Relaxed structures from a DFT study of Si substituting for Ru at the coincidence interface of RuAl(110) with Si-terminated 3C-SiC(111)

They can include metastable forms and reference structures, such as a clean host or a free molecule. Learned potentials proposed many of the starting structures, and made any amorphous part.

A periodic cell (Al78C80Ru77Si81), relaxed in r2SCAN with the first 66 atoms held:
316
Lattice="-8.9482 8.4365 0 -5.9655 -12.6547 0 -0.5415 -0.1772 22.9711" pbc="T T T"
Si -8.289 -10.577 20.204
Si -5.266 -9.76 20.234
Si -10.53 -8.459 20.198
Si -4.512 -6.818 20.2
Si -12.781 -6.377 20.186
Si -9.772 -5.571 20.23
Si -6.78 -4.674 20.187
Si -14.988 -4.277 20.176
Si -3.815 -3.89 20.176
Si -11.979 -3.455 20.225
Si -9.026 -2.583 20.207
Si -6.049 -1.75 20.206
Si -3.044 -0.958 20.249
Si -11.249 -0.465 20.199
Si -8.294 0.38 20.213
Si -5.274 1.254 20.211
Si -10.504 2.497 20.154
Si -7.533 3.328 20.23
Si -9.776 5.386 20.202
Si -7.515 -7.658 20.253
C -7.003 -9.369 20.807
C -9.242 -7.257 20.842
C -3.278 -5.556 20.793
C -11.516 -5.171 20.834
C -8.513 -4.281 20.769
C -5.529 -3.414 20.829
C -2.553 -2.675 20.818
C -10.742 -2.168 20.755
C -12.961 -0.067 20.777
C -10.011 0.809 20.804
C -7.011 1.589 20.839
C -9.258 3.713 20.79
C -6.299 4.602 20.774
C -8.579 6.693 20.828
C -6.235 -6.356 20.936
C -13.73 -3.068 20.883
C -7.768 -1.312 20.882
C -4.812 -0.457 20.858
C -1.851 0.372 20.894
C -4.04 2.533 20.858
Ru -6.372 -0.106 22.499
Ru -6.388 -4.475 22.636
Ru -15.377 -4.432 22.608
Ru -3.488 -0.151 22.619
Ru -9.481 -8.559 22.699
Ru -6.478 -8.618 22.744
Ru -3.326 -4.41 22.695
Ru -9.369 -4.341 22.678
Ru -9.439 -0.077 22.74
Al -11.008 1.851 22.734
Al -10.937 -6.439 22.801
Ru -12.351 -4.352 22.76
Al -4.968 -2.362 22.795
Al -2.024 -2.256 22.817
Al -10.909 -2.214 22.808
Al -7.884 -2.237 22.832
Al -7.847 1.945 22.787
Ru -6.439 4.141 22.818
Al -7.944 6.161 22.79
Al -7.885 -10.7 22.891
Al -7.975 -6.51 22.857
Al -4.991 -6.472 22.894
Al -13.923 -2.303 22.874
Ru -12.575 -0.149 22.872
Al -4.851 2.02 22.853
Ru -9.382 3.953 22.886
Al -7.36 -4.175 1.834
Al -4.385 -4.191 1.842
Ru -5.878 -2.073 1.835
Al -7.387 0.04 1.835
Al -4.411 0.03 1.842
Ru -8.899 2.199 1.82
Ru -8.879 6.334 1.835
Ru -5.898 -10.534 1.91
Al -10.316 -8.402 1.904
Al -7.406 -8.399 1.864
Ru -11.854 -6.295 1.897
Ru -8.892 -6.26 1.888
Ru -5.91 -6.291 1.931
Al -13.337 -4.193 1.876
Al -10.397 -4.162 1.91
Ru -8.866 -2.078 1.863
Ru -2.929 -2.055 1.865
Ru -11.863 -2.047 1.887
Al -10.326 0.034 1.907
Al -1.396 0.012 1.879
Ru -11.86 2.124 1.91
Ru -5.877 2.139 1.854
Ru -2.89 2.112 1.904
Al -4.469 -8.404 1.987
Al -10.451 4.272 1.961
Al -7.348 4.262 1.992
Ru -14.796 -4.193 3.946
Ru -5.928 0.044 3.907
Al -7.371 -10.522 4.04
Ru -8.855 -8.406 3.989
Ru -5.914 -8.407 4.024
Al -10.364 -6.287 4.006
Al -7.384 -6.279 4.014
Al -4.395 -6.287 4.04
Ru -11.867 -4.182 3.999
Ru -8.868 -4.165 3.968
Ru -5.874 -4.169 3.969
Ru -2.933 -4.154 4.023
Al -13.33 -2.057 4.024
Al -10.371 -2.057 4.003
Al -7.372 -2.068 3.991
Al -4.392 -2.054 4.009
Al -1.417 -2.068 4.02
Ru -2.897 0.027 3.978
Ru -11.846 0.055 4.018
Ru -8.865 0.057 3.98
Al -4.391 2.142 4.008
Al -10.361 2.162 4.021
Al -7.41 2.166 3.987
Ru -8.9 4.262 4.009
Ru -5.867 4.252 3.994
Al -7.395 6.345 4.003
Al -4.503 0.047 5.906
Al -1.294 0.046 5.957
Ru -5.852 -10.505 6.144
Al -10.36 -8.397 6.071
Al -7.365 -8.403 6.104
Al -4.386 -8.377 6.118
Ru -11.867 -6.271 6.102
Ru -8.859 -6.277 6.097
Ru -5.887 -6.277 6.145
Al -13.366 -4.179 6.116
Al -10.359 -4.163 6.065
Al -7.381 -4.164 6.055
Al -4.374 -4.156 6.13
Ru -5.864 -2.078 6.112
Ru -8.877 -2.047 6.098
Al -7.358 0.048 6.089
Al -10.359 0.059 6.11
Ru -5.906 2.156 6.092
Al -10.389 4.292 6.136
Al -7.386 4.262 6.068
Ru -11.847 -2.054 6.154
Ru -2.899 2.04 6.21
Ru -11.843 2.181 6.158
Ru -8.884 2.172 6.154
Ru -8.876 6.359 6.165
Ru -2.89 -1.94 6.274
Si -2.926 0.186 7.96
Ru -8.881 -4.164 8.144
Al -7.368 -2.051 8.129
Al -7.249 -10.371 8.172
Ru -8.866 -8.394 8.15
Al -10.345 -6.271 8.153
Ru -11.855 -4.166 8.182
Ru -5.925 -4.233 8.192
Ru -5.662 0.026 8.174
Ru -8.834 0.07 8.199
Al -7.335 2.143 8.247
Al -4.528 2.298 8.155
Ru -8.838 4.26 8.24
Ru -5.932 4.334 8.176
Ru -5.856 -8.309 8.26
Al -7.42 -6.295 8.271
Al -4.377 -6.263 8.29
Ru -14.99 -4.216 8.258
Ru -2.885 -4.166 8.31
Al -4.377 -2.173 8.304
Al -13.319 -2.045 8.293
Al -10.358 -2.025 8.253
Ru -11.848 0.102 8.255
Al -10.342 2.158 8.323
Al -7.411 6.425 8.296
Al -1.39 -2.148 8.401
Al -10.34 -8.482 10.129
Ru -2.855 1.97 10.114
Al -7.444 -8.473 10.179
Al -7.496 -4.202 10.185
Al -4.545 -4.222 10.187
Al -13.272 -4.103 10.183
Al -10.297 -4.058 10.199
Al -10.37 0.079 10.239
Al -7.233 0.064 10.161
Al -7.337 4.279 10.222
Al -4.404 -8.429 10.293
Ru -5.953 -2.087 10.257
Ru -8.782 -2.032 10.317
Al -1.529 -0.068 10.322
Al -10.206 4.174 10.25
Ru -5.905 -10.527 10.36
Ru -11.791 -6.301 10.359
Ru -9.053 -6.291 10.367
Al -4.406 -0.099 10.38
Ru -5.771 2.119 10.374
Ru -11.801 -2.048 10.459
Ru -8.758 2.067 10.535
Ru -11.955 2.233 10.65
Ru -6.068 -6.292 10.821
Ru -8.819 6.548 10.786
Ru -2.869 -2.45 10.95
Si -8.362 -10.575 12.509
Si -10.412 2.384 12.542
Si -5.371 -9.791 12.577
Si -7.618 -7.595 12.639
Si -4.523 -6.847 12.616
Si -12.751 -6.402 12.559
Si -9.761 -5.531 12.578
Si -15.017 -4.224 12.637
Si -12.007 -3.313 12.613
Si -9.054 -2.556 12.633
Si -6.08 -1.683 12.582
Si -11.33 -0.605 12.634
Si -5.383 1.311 12.637
Si -7.618 3.226 12.62
Si -10.602 -8.508 12.674
Si -6.8 -4.648 12.683
Si -3.868 -3.822 12.69
Si -3.127 -0.827 12.728
Si -8.348 0.459 12.651
Si -9.836 5.404 12.677
C -7.106 -9.312 13.232
C -6.304 -6.376 13.2
C -3.293 -5.543 13.159
C -11.525 -5.08 13.192
C -8.543 6.692 13.178
C -9.337 -7.227 13.297
C -8.537 -4.258 13.287
C -5.572 -3.394 13.305
C -13.765 -3.009 13.303
C -2.603 -2.557 13.265
C -7.803 -1.268 13.269
C -4.852 -0.409 13.288
C -13.055 -0.097 13.272
C -1.842 0.403 13.267
C -10.09 0.719 13.31
C -4.081 2.492 13.327
C -9.328 3.734 13.302
C -6.371 4.563 13.265
C -10.743 -2.19 13.408
C -7.082 1.627 13.397
Si -7.08 -9.32 15.14
Si -3.307 -5.559 15.119
Si -11.529 -5.107 15.122
Si -8.552 6.688 15.139
Si -9.305 -7.223 15.182
Si -6.299 -6.385 15.152
Si -8.544 -4.261 15.171
Si -5.572 -3.409 15.178
Si -13.772 -3.002 15.173
Si -2.605 -2.569 15.179
Si -10.771 -2.171 15.233
Si -7.806 -1.293 15.169
Si -4.835 -0.435 15.18
Si -13.035 -0.074 15.159
Si -1.84 0.394 15.163
Si -10.054 0.76 15.18
Si -7.065 1.641 15.227
Si -4.072 2.493 15.192
Si -9.312 3.735 15.174
Si -6.332 4.579 15.158
C -5.047 -5.124 15.741
C -6.56 -11.008 15.786
C -8.788 -8.902 15.82
C -5.815 -8.074 15.779
C -11.046 -6.798 15.773
C -8.032 -5.963 15.778
C -13.275 -4.708 15.76
C -10.278 -3.875 15.819
C -7.296 -2.996 15.798
C -4.324 -2.141 15.793
C -12.522 -1.753 15.813
C -1.338 -1.318 15.765
C -9.526 -0.904 15.832
C -6.554 -0.049 15.835
C -3.566 0.795 15.816
C -11.79 1.199 15.774
C -8.815 2.047 15.807
C -5.81 2.907 15.819
C -11.05 4.165 15.763
C -8.063 5.003 15.779
Si -6.552 -11.005 17.679
Si -8.782 -8.895 17.705
Si -5.8 -8.076 17.69
Si -11.035 -6.8 17.673
Si -8.03 -5.966 17.687
Si -5.049 -5.126 17.654
Si -13.265 -4.699 17.665
Si -10.275 -3.864 17.705
Si -7.292 -2.999 17.685
Si -4.317 -2.156 17.689
Si -12.51 -1.746 17.695
Si -1.334 -1.326 17.681
Si -9.525 -0.894 17.698
Si -6.548 -0.042 17.711
Si -3.563 0.798 17.702
Si -11.775 1.2 17.668
Si -8.791 2.049 17.687
Si -5.801 2.916 17.693
Si -11.038 4.16 17.665
Si -8.051 4.997 17.68
C -8.28 -10.6 18.322
C -5.291 -9.775 18.318
C -10.519 -8.478 18.301
C -7.516 -7.64 18.338
C -4.556 -6.807 18.299
C -12.78 -6.385 18.293
C -9.772 -5.558 18.32
C -6.775 -4.702 18.289
C -15.009 -4.27 18.29
C -3.82 -3.855 18.279
C -12.02 -3.45 18.313
C -9.013 -2.59 18.316
C -6.042 -1.738 18.324
C -3.067 -0.904 18.337
C -11.259 -0.48 18.293
C -8.28 0.363 18.325
C -5.289 1.225 18.326
C -10.529 2.467 18.276
C -7.537 3.303 18.313
C -9.784 5.417 18.291

A periodic cell (Al78C80Ru77Si81), relaxed in r2SCAN with the first 66 atoms held:
316
Lattice="-8.9482 8.4365 0 -5.9655 -12.6547 0 -0.5415 -0.1772 22.9711" pbc="T T T"
Si -8.289 -10.577 20.204
Si -5.266 -9.76 20.234
Si -10.53 -8.459 20.198
Si -4.512 -6.818 20.2
Si -12.781 -6.377 20.186
Si -9.772 -5.571 20.23
Si -6.78 -4.674 20.187
Si -14.988 -4.277 20.176
Si -3.815 -3.89 20.176
Si -11.979 -3.455 20.225
Si -9.026 -2.583 20.207
Si -6.049 -1.75 20.206
Si -3.044 -0.958 20.249
Si -11.249 -0.465 20.199
Si -8.294 0.38 20.213
Si -5.274 1.254 20.211
Si -10.504 2.497 20.154
Si -7.533 3.328 20.23
Si -9.776 5.386 20.202
Si -7.515 -7.658 20.253
C -7.003 -9.369 20.807
C -9.242 -7.257 20.842
C -3.278 -5.556 20.793
C -11.516 -5.171 20.834
C -8.513 -4.281 20.769
C -5.529 -3.414 20.829
C -2.553 -2.675 20.818
C -10.742 -2.168 20.755
C -12.961 -0.067 20.777
C -10.011 0.809 20.804
C -7.011 1.589 20.839
C -9.258 3.713 20.79
C -6.299 4.602 20.774
C -8.579 6.693 20.828
C -6.235 -6.356 20.936
C -13.73 -3.068 20.883
C -7.768 -1.312 20.882
C -4.812 -0.457 20.858
C -1.851 0.372 20.894
C -4.04 2.533 20.858
Ru -6.372 -0.106 22.499
Ru -6.388 -4.475 22.636
Ru -15.377 -4.432 22.608
Ru -3.488 -0.151 22.619
Ru -9.481 -8.559 22.699
Ru -6.478 -8.618 22.744
Ru -3.326 -4.41 22.695
Ru -9.369 -4.341 22.678
Ru -9.439 -0.077 22.74
Al -11.008 1.851 22.734
Al -10.937 -6.439 22.801
Ru -12.351 -4.352 22.76
Al -4.968 -2.362 22.795
Al -2.024 -2.256 22.817
Al -10.909 -2.214 22.808
Al -7.884 -2.237 22.832
Al -7.847 1.945 22.787
Ru -6.439 4.141 22.818
Al -7.944 6.161 22.79
Al -7.885 -10.7 22.891
Al -7.975 -6.51 22.857
Al -4.991 -6.472 22.894
Al -13.923 -2.303 22.874
Ru -12.575 -0.149 22.872
Al -4.851 2.02 22.853
Ru -9.382 3.953 22.886
Al -7.368 -4.179 1.833
Al -4.394 -4.198 1.839
Ru -5.881 -2.079 1.832
Ru -8.902 2.188 1.819
Ru -8.887 6.324 1.834
Ru -5.91 -10.542 1.91
Al -10.324 -8.408 1.908
Al -7.416 -8.405 1.866
Ru -11.86 -6.302 1.898
Ru -8.898 -6.266 1.891
Ru -5.92 -6.296 1.93
Al -13.363 -4.2 1.896
Al -10.404 -4.167 1.91
Ru -11.877 -2.055 1.881
Ru -8.87 -2.082 1.856
Ru -2.936 -2.058 1.863
Al -10.332 0.026 1.904
Al -7.375 0.033 1.865
Al -4.424 0.024 1.857
Al -1.403 0.004 1.892
Ru -11.871 2.111 1.906
Ru -5.879 2.132 1.856
Ru -2.898 2.1 1.909
Al -4.485 -8.414 1.983
Al -10.46 4.259 1.959
Al -7.349 4.252 1.99
Al -7.381 -10.533 4.043
Ru -8.87 -8.418 3.991
Ru -5.929 -8.411 4.026
Al -10.377 -6.3 4.009
Al -7.398 -6.293 4.02
Al -4.421 -6.3 4.047
Ru -14.85 -4.203 3.993
Ru -11.885 -4.193 3.992
Ru -8.876 -4.179 3.97
Ru -5.892 -4.182 3.971
Ru -2.956 -4.186 4.014
Al -13.365 -2.074 4.024
Al -10.401 -2.069 3.968
Al -7.377 -2.07 3.974
Al -4.408 -2.071 3.998
Al -1.425 -2.086 3.994
Ru -11.873 0.047 4.008
Ru -8.881 0.049 3.976
Ru -5.898 0.032 3.97
Ru -2.918 0.019 4
Al -10.38 2.149 4.014
Al -7.409 2.142 3.985
Al -4.408 2.129 4.019
Ru -8.904 4.247 3.999
Ru -5.883 4.237 4.002
Al -7.409 6.343 3.992
Al -10.386 -4.191 6.048
Ru -8.937 -2.065 6.035
Al -10.375 -8.422 6.08
Al -7.382 -8.413 6.111
Al -4.424 -8.38 6.11
Ru -11.892 -6.298 6.098
Ru -8.872 -6.298 6.102
Al -13.375 -4.183 6.098
Al -7.387 -4.173 6.072
Al -4.431 -4.18 6.149
Ru -11.88 -2.059 6.13
Ru -5.892 -2.09 6.11
Ru -2.895 -2.087 6.13
Al -7.388 0.027 6.083
Al -4.421 0.01 6.112
Al -1.411 0.022 6.114
Al -10.406 0.059 6.085
Ru -5.919 2.11 6.114
Ru -2.918 2.105 6.133
Ru -8.899 2.156 6.131
Al -7.401 4.236 6.071
Al -10.386 4.251 6.118
Ru -8.885 6.346 6.144
Ru -5.888 -10.513 6.157
Ru -5.916 -6.264 6.178
Ru -11.88 2.177 6.162
Al -7.522 -2.064 8.009
Al -10.364 -6.313 8.142
Ru -8.902 -4.193 8.132
Al -7.373 -10.533 8.223
Ru -8.879 -8.421 8.16
Ru -5.897 -8.358 8.25
Ru -14.838 -4.217 8.242
Ru -11.853 -4.186 8.161
Al -4.356 -2.1 8.202
Al -10.408 -2.036 8.208
Ru -2.912 -0.036 8.246
Ru -11.898 0.111 8.236
Ru -8.917 0.068 8.168
Al -7.385 2.143 8.227
Al -4.459 2.098 8.168
Ru -8.867 4.276 8.229
Ru -5.927 4.257 8.162
Al -7.408 -6.294 8.282
Al -4.45 -6.24 8.312
Ru -2.912 -4.151 8.294
Ru -5.956 -4.102 8.347
Al -13.322 -2.054 8.275
Al -1.397 -2.08 8.333
Ru -5.901 -0.102 8.309
Al -10.384 2.178 8.303
Al -7.389 6.379 8.287
Al -10.405 -8.476 10.112
Al -7.419 -8.459 10.186
Al -7.626 -4.268 10.232
Al -4.444 -4.179 10.219
Al -13.234 -4.109 10.192
Al -10.34 -4.092 10.181
Ru -8.806 -2.043 10.248
Si -6.248 -2.028 10.201
Al -10.411 0.095 10.217
Al -7.485 0.179 10.164
Al -10.256 4.232 10.223
Al -7.351 4.288 10.204
Al -4.428 -8.425 10.277
Ru -11.786 -6.31 10.345
Al -4.334 0.01 10.275
Al -1.448 0.045 10.259
Ru -2.902 2.13 10.299
Ru -5.873 -10.523 10.36
Ru -9.062 -6.325 10.369
Ru -11.797 -2.044 10.444
Ru -5.817 2.08 10.363
Ru -8.836 2.159 10.532
Ru -11.96 2.189 10.621
Ru -6.069 -6.231 10.809
Ru -8.767 6.558 10.799
Ru -2.79 -2.271 10.866
Si -10.394 2.406 12.534
Si -8.31 -10.543 12.592
Si -5.357 -9.772 12.584
Si -4.494 -6.827 12.599
Si -12.731 -6.388 12.557
Si -9.749 -5.527 12.58
Si -15 -4.199 12.628
Si -3.827 -3.792 12.647
Si -11.988 -3.301 12.612
Si -9.022 -2.545 12.596
Si -6.052 -1.694 12.632
Si -11.311 -0.588 12.627
Si -5.367 1.321 12.614
Si -7.603 3.248 12.616
Si -10.569 -8.505 12.671
Si -7.594 -7.59 12.651
Si -6.785 -4.666 12.696
Si -3.099 -0.773 12.694
Si -8.325 0.465 12.664
Si -9.798 5.429 12.665
C -3.266 -5.516 13.146
C -6.276 -6.375 13.211
C -11.507 -5.067 13.197
C -2.577 -2.522 13.218
C -8.519 6.715 13.181
C -7.07 -9.285 13.28
C -9.315 -7.221 13.299
C -8.522 -4.251 13.283
C -5.549 -3.388 13.272
C -13.743 -2.991 13.304
C -7.769 -1.268 13.261
C -4.833 -0.405 13.262
C -13.033 -0.078 13.268
C -1.814 0.424 13.293
C -10.068 0.733 13.302
C -4.071 2.496 13.342
C -9.309 3.757 13.303
C -6.344 4.573 13.258
C -10.714 -2.177 13.391
C -7.065 1.644 13.388
Si -3.29 -5.544 15.108
Si -11.515 -5.096 15.123
Si -8.533 6.702 15.136
Si -7.057 -9.304 15.168
Si -9.291 -7.216 15.185
Si -6.282 -6.381 15.159
Si -8.532 -4.255 15.167
Si -5.553 -3.401 15.163
Si -13.755 -2.99 15.174
Si -2.584 -2.551 15.158
Si -10.75 -2.162 15.219
Si -7.781 -1.288 15.166
Si -4.821 -0.429 15.17
Si -13.018 -0.062 15.156
Si -1.822 0.405 15.176
Si -10.037 0.772 15.174
Si -7.05 1.654 15.223
Si -4.063 2.501 15.204
Si -9.295 3.75 15.171
Si -6.315 4.59 15.155
C -5.032 -5.112 15.731
C -6.542 -10.998 15.797
C -8.776 -8.895 15.829
C -5.793 -8.062 15.794
C -11.032 -6.789 15.773
C -8.018 -5.956 15.778
C -13.259 -4.696 15.763
C -10.263 -3.864 15.817
C -7.278 -2.992 15.79
C -4.307 -2.135 15.776
C -12.502 -1.742 15.807
C -1.322 -1.309 15.764
C -9.505 -0.895 15.822
C -6.538 -0.039 15.829
C -3.555 0.8 15.814
C -11.773 1.213 15.767
C -8.8 2.059 15.803
C -5.8 2.918 15.822
C -11.036 4.182 15.752
C -8.047 5.015 15.777
Si -6.541 -11 17.685
Si -8.775 -8.89 17.711
Si -5.787 -8.069 17.698
Si -11.027 -6.795 17.674
Si -8.022 -5.961 17.687
Si -5.039 -5.119 17.651
Si -13.256 -4.692 17.666
Si -10.266 -3.857 17.704
Si -7.282 -2.996 17.681
Si -4.307 -2.152 17.682
Si -12.498 -1.739 17.692
Si -1.325 -1.322 17.68
Si -9.514 -0.889 17.692
Si -6.539 -0.036 17.708
Si -3.557 0.801 17.703
Si -11.764 1.207 17.664
Si -8.782 2.055 17.684
Si -5.794 2.922 17.696
Si -11.029 4.169 17.66
Si -8.041 5.004 17.678
C -8.274 -10.597 18.322
C -5.28 -9.77 18.32
C -10.513 -8.473 18.303
C -7.507 -7.635 18.34
C -4.545 -6.799 18.298
C -12.772 -6.379 18.293
C -9.764 -5.553 18.32
C -6.766 -4.698 18.287
C -15.001 -4.266 18.291
C -3.812 -3.849 18.275
C -12.012 -3.444 18.312
C -9.003 -2.584 18.312
C -6.033 -1.734 18.319
C -3.061 -0.901 18.334
C -11.248 -0.474 18.289
C -8.272 0.368 18.322
C -5.282 1.23 18.326
C -10.522 2.474 18.272
C -7.531 3.309 18.313
C -9.776 5.421 18.29
